Relaxed point defects in InN (F-43m)

Each is one defect in a periodic cell, named by the atoms that it adds and removes. Nearby atoms may have rearranged, and its site needn't be the most stable one. Unless it was free, the lattice is the bulk crystal's, which may come from another functional.

One N vacancy (In27N26, charge +1), loosely relaxed in r2SCAN:
53
Lattice="-7.4985 0 7.4985 0 7.4985 7.4985 -7.4985 7.4985 0" pbc="T T T"
In -0.019 2.519 2.51
In -2.499 4.998 2.503
In -4.98 7.48 2.506
N -3.75 3.743 3.742
N -6.252 6.254 3.737
N -8.74 8.739 3.736
In -2.5 2.507 4.991
In -4.986 4.995 4.991
In -0.01 5.001 4.992
In -7.495 7.497 5.004
In -2.496 7.487 4.991
In -4.999 9.997 5.003
N -8.749 6.245 6.242
N -3.749 6.25 6.244
N -6.246 8.747 6.243
N -8.745 11.243 6.244
N -6.247 3.739 6.253
N -11.255 8.744 6.252
In -4.995 2.498 7.491
In -7.497 5.005 7.494
In -2.498 4.998 7.478
In -9.988 7.497 7.494
In -5 7.5 7.493
In -7.495 9.994 7.492
In -2.507 9.997 7.494
In -4.998 12.488 7.493
N -8.742 3.743 8.74
N -6.248 6.249 8.741
N -11.252 6.253 8.74
N -8.745 8.746 8.741
N -3.749 8.747 8.741
N -11.254 11.239 8.747
N -6.246 11.243 8.74
N -8.739 13.752 8.747
In -5.001 5.012 9.989
In -7.493 7.501 9.986
In -2.513 7.498 9.988
In -9.981 9.995 9.988
In -5.001 9.992 9.986
In -7.493 12.48 9.989
N -8.743 6.252 11.241
N -6.247 8.747 11.24
N -11.253 8.754 11.234
N -13.741 11.24 11.235
N -8.746 11.247 11.245
N -11.246 13.745 11.245
In -5.002 7.498 12.48
In -7.493 9.995 12.481
In -9.997 12.496 12.489
N -11.244 11.249 13.74
N -8.737 8.749 13.752
N -13.746 13.755 13.752
In -7.497 7.497 14.992

One N vacancy (In27N26, charge -1), loosely relaxed in r2SCAN:
53
Lattice="-7.4985 0 7.4985 0 7.4985 7.4985 -7.4985 7.4985 0" pbc="T T T"
In -2.501 0.018 2.5
In -4.996 2.502 2.497
In -7.483 4.988 2.502
N -6.234 6.26 3.734
N -8.722 8.775 3.724
N -3.747 3.748 3.754
In -2.494 2.509 4.992
In -4.989 5.002 4.992
In -0.007 4.994 4.992
In -7.489 7.506 4.983
In -2.501 7.486 4.993
In -5.005 9.987 4.983
N -8.742 6.257 6.226
N -6.248 3.747 6.256
N -3.75 6.249 6.259
N -6.247 8.747 6.252
N -11.26 8.759 6.266
N -8.745 11.244 6.258
In -7.509 5.007 7.492
In -2.497 4.998 7.489
In -14.959 7.507 7.537
In -9.991 7.489 7.492
In -5.002 7.502 7.499
In -12.529 9.988 7.534
In -7.492 9.992 7.498
N -8.762 3.763 8.726
N -11.23 6.231 8.725
N -6.25 6.25 8.746
N -8.744 8.743 8.746
N -3.75 8.751 8.746
N -6.244 11.244 8.746
N -11.25 11.243 8.76
N -8.742 13.749 8.76
In -7.478 2.503 9.902
In -12.514 7.489 9.903
In -9.996 4.997 9.993
In -5.012 5.007 10.001
In -7.5 7.494 9.996
In -9.993 9.977 9.999
N -11.271 8.718 11.223
N -6.247 8.747 11.245
N -13.759 11.233 11.232
N -8.749 11.24 11.245
N -11.244 13.752 11.245
N -8.747 6.247 11.252
In -4.999 7.499 12.493
In -7.496 9.994 12.493
In -9.997 12.496 12.492
N -11.25 11.236 13.724
N -8.733 8.734 13.766
N -13.745 13.747 13.754
In -10.001 10.005 14.991
In -12.485 12.487 14.989

One In vacancy (In26N27, charge -3), relaxed in r2SCAN:
53
Lattice="-7.4985 0 7.4985 0 7.4985 7.4985 -7.4985 7.4985 0" pbc="T T T"
N -3.752 3.748 3.748
N -6.247 6.243 3.751
N -8.756 8.75 3.751
In -2.498 2.495 4.995
In -5.005 5 4.995
In -7.501 7.497 4.983
N -6.243 3.753 6.243
N -8.753 6.246 6.25
N -3.759 6.238 6.242
N -6.251 8.748 6.25
N -11.244 8.756 6.242
N -8.76 11.241 6.243
In -7.5 4.982 7.497
In -10.016 7.499 7.498
In -4.988 7.496 7.497
In -12.54 9.957 7.521
In -7.503 10.012 7.498
In -9.964 12.534 7.521
N -11.251 11.246 8.729
N -8.756 3.749 8.755
N -11.248 6.243 8.756
N -6.248 6.244 8.754
N -13.699 8.798 8.792
N -8.755 8.751 8.754
N -3.754 8.75 8.755
N -6.247 11.245 8.755
N -8.804 13.693 8.791
In -9.998 4.999 9.99
In -12.542 7.528 9.954
In -7.502 7.497 10.011
In -14.971 9.955 9.954
In -10.018 10.015 10.017
In -5.003 9.995 9.989
In -12.484 12.478 10.017
In -7.531 12.538 9.953
In -9.96 14.964 9.953
N -8.76 6.24 11.242
N -6.242 8.755 11.241
N -11.251 8.726 11.253
N -13.773 11.247 11.253
N -8.728 11.245 11.253
N -11.251 13.767 11.253
In -9.961 7.522 12.536
In -12.484 10.015 12.482
In -7.526 9.953 12.536
In -14.977 12.539 12.536
In -10.018 12.478 12.481
In -12.541 14.971 12.535
N -8.792 8.786 13.698
N -13.708 13.704 13.696
N -11.25 11.246 13.773
In -9.956 9.951 14.966
In -12.545 12.542 14.966

One In vacancy (In26N27, charge -2, atomic moments summing to 0.7 μB), relaxed in r2SCAN:
53
Lattice="-7.4985 0 7.4985 0 7.4985 7.4985 -7.4985 7.4985 0" pbc="T T T"
N -3.752 3.748 3.744
N -6.247 6.243 3.747
N -8.755 8.752 3.747
In -2.502 2.498 4.992
In -5.002 4.998 4.992
In -7.502 7.497 4.984
N -6.248 3.753 6.235
N -8.753 6.246 6.241
N -3.757 6.245 6.234
N -6.251 8.749 6.24
N -11.246 8.75 6.234
N -8.754 11.241 6.234
In -5.028 2.472 7.478
In -7.502 4.987 7.491
In -2.479 5.022 7.475
In -10.013 7.496 7.491
In -4.992 7.499 7.491
In -7.501 10.007 7.491
N -8.758 3.753 8.747
N -11.245 6.239 8.748
N -6.249 6.245 8.744
N -8.754 8.749 8.744
N -3.758 8.755 8.748
N -11.25 11.247 8.724
N -6.245 11.24 8.747
N -13.635 8.862 8.866
N -8.871 13.626 8.868
In -7.502 2.498 9.981
In -9.997 5 9.989
In -12.502 7.495 9.98
In -7.501 7.498 10.004
In -2.501 7.502 9.982
In -10.009 10.005 10.007
In -5.006 9.993 9.99
In -12.492 12.488 10.007
In -7.497 12.496 9.983
N -8.758 6.241 11.238
N -11.245 8.732 11.249
N -6.245 8.753 11.239
N -8.736 11.241 11.25
N -13.765 11.253 11.249
N -11.255 13.762 11.248
In -9.947 7.528 12.534
In -7.531 9.941 12.536
In -12.483 10.015 12.482
In -14.972 12.55 12.533
In -10.018 12.478 12.483
In -12.555 14.965 12.535
N -8.776 8.771 13.725
N -13.723 13.717 13.72
N -11.25 11.246 13.764
In -9.961 9.956 14.96
In -12.54 12.535 14.96

One interstitial N atom (In27N28, charge +1, atomic moments summing to 1.5 μB), loosely relaxed in r2SCAN:
55
Lattice="-7.4985 0 7.4985 0 7.4985 7.4985 -7.4985 7.4985 0" pbc="T T T"
In -2.497 4.998 2.51
In -0.204 2.665 2.664
In -4.79 7.334 2.659
N -6.256 6.251 3.747
N -3.757 3.754 3.756
N -8.79 8.73 3.788
In -2.5 2.509 5
In -5.013 5.001 4.998
In -7.498 7.505 5.003
In -2.498 7.491 4.999
In -4.998 9.993 5.006
N -6.258 3.75 6.249
N -8.736 6.24 6.239
N -3.757 6.246 6.246
N -11.207 8.724 6.214
N -6.249 8.749 6.249
N -8.741 11.252 6.247
In -4.795 2.66 7.333
In -0.209 7.336 7.339
In -7.496 5.01 7.499
In -2.502 4.998 7.491
In -9.979 7.489 7.487
In -4.999 7.503 7.5
In -7.497 9.995 7.501
In -2.517 10.008 7.49
In -5.001 12.488 7.5
N -8.784 3.788 8.725
N -11.204 6.206 8.725
N -6.247 6.25 8.749
N -13.105 8.741 8.737
N -8.753 8.747 8.748
N -3.744 8.75 8.749
N -6.249 11.248 8.75
N -14.392 8.718 8.784
N -11.211 11.28 8.768
N -8.793 13.71 8.77
In -4.997 5.008 9.991
In -7.496 7.502 9.994
In -2.517 7.493 10.005
In -9.982 10.004 10.002
In -5.001 9.996 9.994
In -7.501 12.491 9.991
N -6.248 8.749 11.249
N -13.737 11.249 11.25
N -8.739 6.245 11.255
N -11.209 8.768 11.285
N -8.738 11.254 11.254
N -11.259 13.741 11.256
In -4.999 7.502 12.489
In -7.499 9.995 12.486
In -14.982 12.499 12.499
In -9.998 12.497 12.493
N -8.787 8.773 13.714
N -11.258 11.257 13.74
N -13.74 13.749 13.752

One interstitial N atom (In27N28, charge +3), loosely relaxed in r2SCAN:
55
Lattice="-7.4985 0 7.4985 0 7.4985 7.4985 -7.4985 7.4985 0" pbc="T T T"
In -5.3 5.302 0.245
In -2.198 2.191 0.25
N -3.749 3.748 3.699
N -6.247 6.247 3.713
N -8.746 8.748 3.715
In -9.726 5.272 4.678
In -5.271 9.714 4.666
In -2.508 2.509 4.959
In -4.99 4.986 4.96
In -7.497 7.496 4.97
N -6.249 3.743 6.204
N -3.744 6.244 6.202
N -8.742 6.255 6.231
N -6.25 8.74 6.229
N -11.253 8.751 6.203
N -8.747 11.251 6.202
In -4.994 2.506 7.449
In -7.466 4.994 7.447
In -2.504 4.99 7.446
In -10.003 7.534 7.444
In -4.993 7.459 7.447
In -7.53 10 7.443
N -8.733 3.771 8.721
N -6.25 6.248 8.702
N -11.223 6.266 8.719
N -13.751 8.745 8.708
N -8.741 8.742 8.699
N -3.773 8.725 8.726
N -11.246 11.246 8.706
N -6.268 11.226 8.72
N -8.747 13.749 8.71
In -4.997 4.998 9.915
In -7.497 7.496 9.942
In -9.993 9.994 9.91
In -7.496 2.5 9.96
In -10 4.998 9.979
In -12.498 7.498 9.957
In -2.499 7.494 9.965
In -4.999 10 9.977
In -7.503 12.497 9.962
N -8.742 6.249 11.192
N -11.212 8.727 11.188
N -6.255 8.745 11.192
N -8.736 11.217 11.195
N -13.759 11.275 11.193
N -11.279 13.764 11.196
In -7.53 4.999 12.449
In -9.993 7.457 12.447
In -5.004 7.537 12.449
In -7.465 9.994 12.45
N -11.265 11.251 13.19
N -8.736 8.73 13.672
N -13.762 13.763 13.671
N -11.249 11.233 14.333
In -7.5 7.496 14.94

One interstitial N atom (In27N28, charge -1), loosely relaxed in r2SCAN:
55
Lattice="-7.4985 0 7.4985 0 7.4985 7.4985 -7.4985 7.4985 0" pbc="T T T"
In -0.076 2.401 2.405
In -4.958 2.506 2.508
In -7.472 5.018 2.516
In -9.959 7.511 2.494
N -3.701 3.753 3.76
N -6.216 6.271 3.767
N -8.772 8.693 3.758
N -6.735 10.714 4.043
In -7.475 2.501 4.99
In -4.956 5.01 4.996
In -7.459 7.551 5.013
In -9.916 10.012 5.006
In -4.963 9.995 5.05
N -6.215 3.752 6.233
N -8.723 6.261 6.242
N -11.208 8.749 6.238
N -3.709 6.26 6.253
N -6.208 8.727 6.332
N -8.737 11.268 6.317
In -9.969 2.506 7.499
In -12.463 5.016 7.512
In -7.471 5.009 7.467
In -14.972 7.51 7.503
In -9.965 7.507 7.502
In -4.952 7.508 7.504
In -12.454 9.997 7.469
In -7.47 10.01 7.513
In -9.958 12.511 7.502
N -8.726 3.768 8.711
N -6.227 6.27 8.706
N -13.702 8.746 8.715
N -11.204 11.248 8.709
N -11.208 6.267 8.779
N -8.726 8.755 8.776
N -3.711 8.756 8.757
N -6.217 11.262 8.777
N -8.714 13.761 8.757
In -4.85 5.126 9.896
In -9.945 4.997 10.002
In -12.472 7.526 10.008
In -7.459 7.491 9.995
In -9.988 10.022 10.004
N -8.711 6.258 11.259
N -6.215 8.746 11.252
N -11.22 8.764 11.267
N -8.73 11.264 11.26
N -11.149 13.825 11.253
N -13.182 11.814 11.541
In -9.965 7.507 12.49
In -14.97 12.523 12.54
In -10.018 12.501 12.504
In -12.472 14.964 12.498
N -8.72 8.753 13.751
N -11.195 11.251 13.82
N -13.723 13.791 13.821

One interstitial N atom (In27N28, charge -3), relaxed in r2SCAN:
55
Lattice="-7.4985 0 7.4985 0 7.4985 7.4985 -7.4985 7.4985 0" pbc="T T T"
In -2.493 2.49 0.034
In -5.006 5.005 0.035
In -2.489 0.018 2.496
In -0.026 2.488 2.497
In -7.473 5.006 2.498
In -5.009 7.476 2.496
N -3.748 3.748 3.754
N -6.252 6.254 3.763
N -8.744 8.739 3.763
In -5.005 0.012 5.002
In -7.481 2.493 5
In -5.005 5.005 5.008
In -0.017 5.003 5.001
In -7.498 7.497 5.012
In -2.494 7.483 5.002
In -9.991 9.987 5.008
N -8.763 6.231 6.243
N -6.234 8.763 6.244
N -6.258 3.751 6.251
N -3.753 6.259 6.251
N -11.244 8.734 6.252
N -8.738 11.242 6.251
In -5.008 2.488 7.466
In -7.496 5.001 7.5
In -2.49 5.007 7.466
In -9.992 7.498 7.501
In -5.004 7.495 7.5
In -0.001 7.496 7.495
In -7.5 9.993 7.501
N -11.247 11.246 8.53
N -13.759 8.737 8.741
N -8.737 13.754 8.742
N -8.743 3.754 8.753
N -6.227 6.225 8.773
N -11.242 6.255 8.753
N -3.755 8.738 8.754
N -8.769 8.768 8.773
N -6.253 11.239 8.754
In -9.989 5.008 9.997
In -7.498 7.497 9.989
In -5.007 9.986 9.998
In -10.068 10.067 10.041
In -12.429 12.424 10.041
N -8.741 6.257 11.248
N -11.247 8.55 11.24
N -6.256 8.736 11.248
N -13.947 11.247 11.239
N -8.55 11.244 11.24
N -11.249 13.942 11.24
N -11.249 11.246 11.265
In -12.438 10.058 12.447
In -10.059 12.433 12.447
N -8.743 8.744 13.759
N -13.752 13.749 13.76
N -11.248 11.246 13.98

One interstitial N atom (In27N28, charge +2, atomic moments summing to 0.7 μB), loosely relaxed in r2SCAN:
55
Lattice="-7.4985 0 7.4985 0 7.4985 7.4985 -7.4985 7.4985 0" pbc="T T T"
In -2.29 2.3 0.186
In -5.211 5.197 0.192
N -3.747 3.747 3.708
N -6.248 6.247 3.709
N -8.748 8.744 3.709
In -9.753 5.219 4.696
In -5.246 9.774 4.695
In -2.503 2.5 4.959
In -4.991 4.994 4.958
In -7.498 7.495 4.958
N -6.243 3.747 6.208
N -8.74 6.248 6.219
N -3.75 6.25 6.209
N -11.244 8.742 6.209
N -6.256 8.743 6.219
N -8.751 11.248 6.208
In -4.991 2.499 7.45
In -7.472 4.992 7.454
In -2.505 4.995 7.452
In -9.997 7.515 7.455
In -4.999 7.477 7.454
In -7.523 10.001 7.454
N -8.722 3.776 8.738
N -11.221 6.267 8.734
N -6.254 6.253 8.708
N -13.748 8.744 8.704
N -8.742 8.741 8.708
N -3.776 8.726 8.732
N -11.247 11.245 8.71
N -6.275 11.215 8.74
N -8.746 13.747 8.707
In -7.507 2.491 9.944
In -5.002 4.997 9.93
In -12.503 7.493 9.948
In -2.494 7.501 9.947
In -9.995 9.995 9.931
In -7.492 12.498 9.948
In -9.993 5.001 9.986
In -7.497 7.498 9.958
In -5.002 9.992 9.986
N -8.747 6.259 11.215
N -11.233 8.726 11.187
N -6.247 8.735 11.217
N -8.71 11.218 11.18
N -13.788 11.27 11.175
N -11.263 13.765 11.184
In -7.523 5 12.458
In -10.002 7.483 12.463
In -4.993 7.508 12.463
In -7.471 9.994 12.46
N -11.267 11.266 13.079
N -8.742 8.744 13.696
N -13.752 13.747 13.697
N -11.249 11.246 14.295
In -7.499 7.496 14.947

One interstitial N atom (In27N28, charge -2, atomic moments summing to 0.8 μB), relaxed in r2SCAN:
55
Lattice="-7.4985 0 7.4985 0 7.4985 7.4985 -7.4985 7.4985 0" pbc="T T T"
In -2.486 2.483 0.058
In -5.014 5.012 0.058
In -7.488 5.015 2.501
In -9.982 7.499 2.5
In -5.015 7.494 2.501
In -7.509 9.978 2.501
N -3.749 3.747 3.755
N -6.252 6.256 3.759
N -8.745 8.737 3.759
In -5.006 5.006 5.001
In -7.499 7.497 5.014
In -9.991 9.987 5.001
N -6.267 3.754 6.236
N -3.755 6.269 6.234
N -11.241 8.724 6.234
N -8.729 11.239 6.235
N -8.758 6.235 6.257
N -6.238 8.757 6.256
In -5.012 2.482 7.439
In -2.485 5.012 7.439
In -7.495 4.996 7.503
In -9.997 7.5 7.503
In -4.999 7.493 7.503
In -7.502 9.997 7.503
N -11.247 11.246 8.512
N -13.755 8.742 8.731
N -8.741 13.75 8.731
N -8.734 3.755 8.769
N -6.235 6.232 8.767
N -11.242 6.265 8.77
N -3.756 8.728 8.77
N -8.762 8.762 8.767
N -6.264 11.238 8.769
In -9.991 5.006 10.002
In -7.498 7.497 9.992
In -5.007 9.987 10.003
In -10.053 10.059 9.994
In -12.441 12.432 9.993
N -11.268 8.623 11.248
N -13.882 11.225 11.247
N -11.248 11.246 11.241
N -8.613 11.267 11.248
N -11.227 13.869 11.248
N -8.742 6.257 11.255
N -6.254 8.737 11.255
In -7.498 4.998 12.491
In -9.998 7.504 12.491
In -7.498 9.996 12.491
In -12.447 10.055 12.512
In -10.048 12.437 12.513
In -12.497 14.988 12.491
N -8.749 8.75 13.759
N -13.746 13.742 13.759
N -11.248 11.246 13.979
In -7.499 7.497 14.986

One interstitial In atom (In28N27, charge +3), loosely relaxed in r2SCAN:
55
Lattice="-7.4985 0 7.4985 0 7.4985 7.4985 -7.4985 7.4985 0" pbc="T T T"
In -0.022 0.021 0.026
In -2.481 2.479 0.026
In -5 5 0.297
In -2.48 0.019 2.483
In -4.989 2.503 2.504
In -0.023 2.478 2.484
In -7.497 5.007 2.505
In -2.504 4.988 2.504
In -5.011 7.493 2.504
N -3.749 3.748 3.755
N -6.25 6.247 3.755
N -8.75 8.746 3.758
In -4.999 0.293 4.994
In -7.497 2.501 5.014
In -2.501 2.501 4.992
In -9.707 4.996 4.997
In -4.999 4.998 5.002
In -0.297 5.003 4.998
In -7.498 7.494 4.992
In -2.504 7.495 5.013
In -4.999 9.701 4.996
N -6.25 3.75 6.254
N -3.75 6.247 6.254
N -8.713 6.285 6.292
N -6.286 8.708 6.292
N -11.213 8.786 6.291
N -8.785 11.21 6.292
In -5.012 2.5 7.497
In -7.499 4.988 7.498
In -2.502 5.007 7.499
In -9.988 7.51 7.51
In -4.989 7.495 7.498
In -7.51 9.985 7.51
N -6.293 6.291 8.711
N -8.749 8.748 8.744
N -11.208 11.204 8.712
N -8.749 3.753 8.756
N -11.209 6.288 8.792
N -13.745 8.749 8.757
N -3.754 8.746 8.756
N -6.288 11.207 8.791
N -8.751 13.742 8.756
In -5.002 4.999 9.705
In -7.515 7.516 9.981
In -9.984 9.981 9.982
N -8.791 6.294 11.208
N -11.205 8.706 11.209
N -6.294 8.79 11.21
N -8.709 11.201 11.21
N -13.725 11.269 11.27
N -11.273 13.725 11.275
In -12.5 12.495 12.506
N -11.265 11.265 13.734
N -13.731 13.728 13.735
N -8.751 8.747 13.75

N in place of one In atom (In26N28, charge +2), loosely relaxed in r2SCAN:
54
Lattice="-7.4985 0 7.4985 0 7.4985 7.4985 -7.4985 7.4985 0" pbc="T T T"
In -2.455 2.466 0.08
In -5.03 5.04 0.082
In -4.965 2.534 2.464
In -0.084 2.467 2.452
In -5.019 7.413 2.462
N -3.725 3.775 3.729
N -6.268 6.247 3.732
N -8.754 8.726 3.731
In -4.976 0.094 4.973
In -7.403 2.532 4.968
In -2.462 2.534 4.966
In -4.961 5.042 4.968
In -0.086 5.04 5.032
In -2.443 7.417 5.042
In -7.498 7.5 4.997
In -5.024 9.969 5.024
N -6.225 3.79 6.228
N -8.75 6.247 6.231
N -11.211 8.768 6.228
N -3.725 6.244 6.278
N -6.265 8.732 6.27
N -8.757 11.268 6.279
N -7.137 0.371 7.128
In -4.978 2.521 7.404
In -7.476 5.042 7.474
In -9.956 7.522 7.474
In -4.997 7.498 7.502
In -7.499 10 7.503
In -10.019 12.477 7.58
N -14.033 8.468 8.223
N -8.722 3.778 8.717
N -11.219 6.276 8.717
N -6.233 6.246 8.753
N -3.73 8.726 8.76
N -8.751 8.763 8.754
N -11.343 11.152 8.793
N -6.272 11.268 8.759
N -8.866 13.632 8.868
In -9.977 5.019 9.979
In -7.473 7.524 9.96
In -10.019 9.957 10.021
In -12.541 12.473 10.02
In -7.567 12.485 10.013
In -10.02 14.924 10.017
N -8.717 6.278 11.224
N -6.227 8.772 11.217
N -11.264 8.688 11.28
N -13.807 11.22 11.274
N -8.792 11.165 11.333
N -11.34 13.702 11.339
In -10.019 12.477 12.533
N -11.27 11.224 13.803
N -8.236 8.462 14.025
N -14.043 14.27 14.026

N in place of one In atom (In26N28, charge -2), loosely relaxed in r2SCAN:
54
Lattice="-7.4985 0 7.4985 0 7.4985 7.4985 -7.4985 7.4985 0" pbc="T T T"
In -2.496 2.527 0.068
In -4.973 2.48 2.496
In -0.091 2.574 2.528
N -3.743 3.774 3.728
N -6.28 6.264 3.68
N -8.766 8.744 3.727
In -4.954 5.106 4.93
In -7.359 2.53 5.029
In -2.518 2.497 4.975
In -7.509 7.492 4.968
In -4.98 9.938 4.975
In -7.48 12.502 5.04
N -6.189 3.901 6.198
N -8.766 6.255 6.23
N -6.248 8.712 6.243
N -11.268 8.757 6.225
N -8.755 11.203 6.233
N -3.702 6.26 6.257
In -5.028 2.549 7.406
In -7.49 5.043 7.484
In -10.024 7.508 7.477
In -4.977 7.489 7.496
In -7.499 9.97 7.486
In -9.991 12.447 7.515
In -5.03 12.464 7.452
N -7.618 0.714 7.723
N -14.103 8.825 8.406
N -11.288 6.25 8.702
N -8.749 8.722 8.743
N -6.232 11.187 8.749
N -8.764 3.826 8.755
N -6.232 6.253 8.767
N -3.717 8.725 8.757
N -11.298 11.162 8.753
N -8.899 13.51 8.898
In -12.625 7.507 9.84
In -10.027 5.08 9.998
In -7.489 7.506 10.011
In -10.013 9.945 10.008
In -7.526 12.422 9.98
In -12.48 12.473 10.006
In -9.966 14.917 9.971
N -11.281 8.655 11.207
N -13.745 11.192 11.234
N -8.731 6.257 11.269
N -6.213 8.734 11.258
N -8.737 11.123 11.325
N -11.253 13.72 11.268
In -9.995 12.459 12.478
In -12.522 14.929 12.531
In -9.907 7.52 12.569
N -11.206 11.164 13.738
N -13.681 13.645 13.692
N -8.215 8.811 14.203

N in place of one In atom (In26N28, charge -4), loosely relaxed in r2SCAN:
54
Lattice="-7.4985 0 7.4985 0 7.4985 7.4985 -7.4985 7.4985 0" pbc="T T T"
N -7.113 7.939 0.966
In -4.959 2.542 2.494
In -7.406 5.036 2.569
In -9.966 7.588 2.582
N -3.719 3.781 3.766
N -6.174 6.309 3.781
N -8.696 8.822 3.799
In -4.995 0.028 5.023
In -7.462 2.498 5.023
In -9.985 5.003 5.014
In -4.963 5.019 5.031
In -7.459 7.532 5.021
In -9.982 10.041 5.037
N -6.187 3.741 6.277
N -8.719 6.268 6.268
N -3.709 6.286 6.26
N -11.245 8.803 6.275
N -6.208 8.784 6.286
N -8.706 11.289 6.262
In -9.941 2.494 7.46
In -7.467 4.98 7.507
In -2.474 5.023 7.486
In -12.503 5.063 7.456
In -10.005 7.523 7.505
In -4.954 7.522 7.52
In -7.471 10.04 7.518
In -12.625 9.86 7.692
N -7.926 14.588 7.964
N -11.18 11.308 8.747
N -8.721 3.733 8.754
N -11.262 6.28 8.752
N -6.22 6.266 8.754
N -8.724 8.772 8.754
N -3.702 8.772 8.768
N -6.222 11.296 8.762
N -8.714 13.797 8.786
In -12.595 7.646 9.835
In -14.872 9.901 9.855
In -9.992 5.01 9.958
In -7.479 7.513 10.003
In -9.987 10.025 10.014
In -12.468 12.499 10.009
N -8.744 6.249 11.216
N -11.264 8.752 11.213
N -6.209 8.781 11.217
N -13.739 11.227 11.215
N -8.705 11.302 11.231
N -11.195 13.778 11.236
In -7.456 5.029 12.467
In -9.971 7.533 12.463
In -12.458 10.031 12.486
N -8.902 8.932 13.527
N -13.588 13.624 13.554
N -11.232 11.268 13.768

N in place of one In atom (In26N28, charge +3, atomic moments summing to 0.6 μB), loosely relaxed in r2SCAN:
54
Lattice="-7.4985 0 7.4985 0 7.4985 7.4985 -7.4985 7.4985 0" pbc="T T T"
In -2.456 2.489 0.077
In -5.013 5.043 0.077
In -4.959 2.54 2.466
In -0.081 2.49 2.451
In -5.01 7.419 2.451
In -2.583 0.005 2.582
In -7.494 4.916 2.583
N -3.716 3.784 3.723
N -6.26 6.258 3.725
N -8.742 8.737 3.727
In -4.978 0.1 4.98
In -7.395 2.526 4.978
In -2.46 2.541 4.962
In -10.017 4.98 5.045
In -4.956 5.044 4.962
In -0.084 5.042 5.007
In -2.45 7.418 5.01
In -7.493 7.504 4.996
In -5.024 9.971 5.018
N -6.221 3.794 6.227
N -8.745 6.253 6.222
N -11.207 8.773 6.227
N -3.72 6.261 6.269
N -6.261 8.736 6.261
N -8.739 11.273 6.269
N -7.14 0.36 7.141
In -4.978 2.523 7.399
In -7.47 5.053 7.469
In -9.946 7.526 7.469
In -5 7.506 7.495
In -7.491 9.996 7.495
In -10.077 12.418 7.501
N -14.034 8.46 8.241
N -8.715 3.789 8.71
N -11.211 6.284 8.707
N -6.225 6.253 8.747
N -3.727 8.736 8.746
N -8.745 8.772 8.747
N -6.262 11.269 8.747
N -11.333 11.162 8.792
N -9.027 13.468 9.037
In -7.467 7.53 9.948
In -9.97 5.03 9.966
In -5.049 4.981 10.016
In -10.016 9.948 10.017
N -8.71 6.287 11.211
N -6.224 8.772 11.217
N -11.268 8.693 11.271
N -13.801 11.225 11.27
N -8.791 11.162 11.335
N -11.334 13.705 11.335
N -11.271 11.225 13.796
N -8.241 8.451 14.036
N -14.048 14.253 14.039

N in place of one In atom (In26N28, charge +1, atomic moments summing to 0.7 μB), loosely relaxed in r2SCAN:
54
Lattice="-7.4985 0 7.4985 0 7.4985 7.4985 -7.4985 7.4985 0" pbc="T T T"
In -2.45 2.457 0.062
In -5.045 5.044 0.054
In -0.045 2.446 2.447
In -5.048 7.453 2.448
In -4.971 2.532 2.457
N -3.734 3.766 3.731
N -6.271 6.246 3.731
N -8.754 8.726 3.732
In -4.968 0.096 4.97
In -7.42 2.529 4.974
In -2.459 2.534 4.965
In -4.969 5.039 4.966
In -0.055 5.044 5.046
In -2.444 7.435 5.042
In -7.5 7.497 4.995
In -5.02 9.971 5.024
N -6.228 3.781 6.235
N -8.751 6.246 6.241
N -11.211 8.773 6.236
N -3.73 6.242 6.273
N -6.267 8.73 6.269
N -8.757 11.265 6.277
N -7.133 0.374 7.12
In -4.979 2.519 7.424
In -7.483 5.028 7.485
In -9.969 7.513 7.486
In -4.998 7.496 7.5
In -7.502 9.998 7.501
In -10.013 12.484 7.572
N -14.034 8.469 8.222
N -8.725 3.761 8.73
N -11.24 6.268 8.726
N -6.237 6.244 8.757
N -3.732 8.726 8.756
N -8.753 8.757 8.758
N -11.327 11.168 8.792
N -6.274 11.267 8.756
N -8.85 13.648 8.849
In -9.986 5.012 9.978
In -7.484 7.512 9.973
In -10.02 9.959 10.025
In -12.537 12.473 10.025
In -7.566 12.489 10.007
In -10.01 14.928 10.008
N -8.727 6.26 11.236
N -6.232 8.772 11.22
N -11.262 8.693 11.283
N -13.797 11.224 11.281
N -8.786 11.176 11.326
N -11.327 13.71 11.332
In -10.019 12.476 12.535
N -11.266 11.223 13.801
N -8.241 8.456 14.037
N -14.027 14.288 14.016

N in place of one In atom (In26N28, charge -1, atomic moments summing to 0.7 μB), loosely relaxed in r2SCAN:
54
Lattice="-7.4985 0 7.4985 0 7.4985 7.4985 -7.4985 7.4985 0" pbc="T T T"
In -2.5 2.545 0.083
In -4.968 2.488 2.503
In -0.092 2.563 2.514
N -3.737 3.786 3.732
N -6.278 6.271 3.687
N -8.765 8.743 3.721
In -4.953 5.109 4.94
In -7.36 2.535 5.029
In -2.513 2.498 4.971
In -7.512 7.499 4.971
In -4.985 9.944 4.982
In -7.468 12.491 5.041
N -6.191 3.903 6.199
N -8.765 6.256 6.227
N -6.247 8.715 6.247
N -11.265 8.755 6.216
N -8.754 11.202 6.231
N -3.696 6.266 6.272
In -5.034 2.538 7.391
In -7.486 5.051 7.484
In -10.017 7.514 7.47
In -4.975 7.498 7.507
In -7.497 9.975 7.491
In -9.989 12.434 7.523
In -5.036 12.474 7.46
N -7.653 0.695 7.688
N -14.126 8.805 8.362
N -11.286 6.265 8.705
N -8.746 8.721 8.744
N -11.309 11.143 8.748
N -8.762 3.84 8.759
N -6.225 6.254 8.767
N -3.712 8.731 8.763
N -6.229 11.192 8.755
N -8.9 13.504 8.899
In -12.617 7.498 9.859
In -10.021 5.092 10.005
In -7.474 7.513 10.008
In -10.008 9.949 10.006
In -7.525 12.425 9.984
In -12.478 12.467 10.002
In -9.965 14.912 9.971
N -11.259 8.659 11.234
N -13.745 11.181 11.223
N -8.715 6.266 11.277
N -6.208 8.74 11.262
N -8.74 11.122 11.326
N -11.255 13.716 11.265
In -9.996 12.46 12.477
In -12.522 14.924 12.528
In -9.904 7.489 12.576
N -11.21 11.168 13.743
N -13.691 13.652 13.699
N -8.264 8.783 14.158
